Relaxed crystal structures

MgNiCuSb (F-43m), relaxed in r2SCAN:
{"group": "F-43m", "cell": {"a": 6.249}, "sites": [["Mg", "4a", 0, 0, 0], ["Cu", "4c", 0.25, 0.25, 0.25], ["Sb", "4b", 0.5, 0.5, 0.5], ["Ni", "4d", 0.75, 0.75, 0.75]]}

MnRhPdSb (F-43m), relaxed in r2SCAN:
{"group": "F-43m", "cell": {"a": 6.344}, "sites": [["Mn", "4a", 0, 0, 0], ["Rh", "4c", 0.25, 0.25, 0.25], ["Sb", "4b", 0.5, 0.5, 0.5], ["Pd", "4d", 0.75, 0.75, 0.75]]}

ScRhPdSb (F-43m), relaxed in r2SCAN:
{"group": "F-43m", "cell": {"a": 6.49}, "sites": [["Sc", "4a", 0, 0, 0], ["Rh", "4c", 0.25, 0.25, 0.25], ["Sb", "4b", 0.5, 0.5, 0.5], ["Pd", "4d", 0.75, 0.75, 0.75]]}

ScRuRhSb (F-43m), relaxed in r2SCAN:
{"group": "F-43m", "cell": {"a": 6.395}, "sites": [["Sc", "4a", 0, 0, 0], ["Rh", "4c", 0.25, 0.25, 0.25], ["Sb", "4b", 0.5, 0.5, 0.5], ["Ru", "4d", 0.75, 0.75, 0.75]]}

ScRuRhSb (F-43m), no spin, relaxed in r2SCAN:
{"group": "F-43m", "cell": {"a": 6.386}, "sites": [["Sc", "4a", 0, 0, 0], ["Rh", "4c", 0.25, 0.25, 0.25], ["Sb", "4b", 0.5, 0.5, 0.5], ["Ru", "4d", 0.75, 0.75, 0.75]]}

MnRuRhSb (F-43m), relaxed in r2SCAN:
{"group": "F-43m", "cell": {"a": 6.238}, "sites": [["Mn", "4a", 0, 0, 0], ["Rh", "4c", 0.25, 0.25, 0.25], ["Sb", "4b", 0.5, 0.5, 0.5], ["Ru", "4d", 0.75, 0.75, 0.75]]}

MnRhSb (F-43m), relaxed in r2SCAN:
{"group": "F-43m", "cell": {"a": 6.1}, "sites": [["Mn", "4a", 0, 0, 0], ["Rh", "4c", 0.25, 0.25, 0.25], ["Sb", "4b", 0.5, 0.5, 0.5]]}

MnRuIrSb (F-43m), relaxed in r2SCAN:
{"group": "F-43m", "cell": {"a": 6.258}, "sites": [["Mn", "4a", 0, 0, 0], ["Ir", "4c", 0.25, 0.25, 0.25], ["Sb", "4b", 0.5, 0.5, 0.5], ["Ru", "4d", 0.75, 0.75, 0.75]]}
